Relaxed structures: Au2Al with Ni on 2 of 16 Au sites and Zn on 2 of 8 Al sites

The cell and atoms relaxed within their starting symmetry. The learned potential PET-MAD chose the sites of any additives.

The crystal (Al3Au7NiZn), relaxed in r2SCAN:
{"group": "Pm", "cell": {"a": 6.797, "b": 3.038, "c": 9.129, "beta": 90.21}, "sites": [["Al", "1a", 0.3858, 0, 0.2616], ["Al", "1a", 0.848, 0, 0.2141], ["Al", "1b", 0.6256, 0.5, 0.7211], ["Au", "1a", 0.3513, 0, 0.5827], ["Au", "1a", 0.4245, 0, 0.9008], ["Au", "1a", 0.8397, 0, 0.928], ["Au", "1a", 0.9074, 0, 0.6154], ["Au", "1b", 0.0919, 0.5, 0.3829], ["Au", "1b", 0.1546, 0.5, 0.0827], ["Au", "1b", 0.6477, 0.5, 0.4089], ["Ni", "1b", 0.5899, 0.5, 0.115], ["Zn", "1b", 0.1335, 0.5, 0.7867]]}
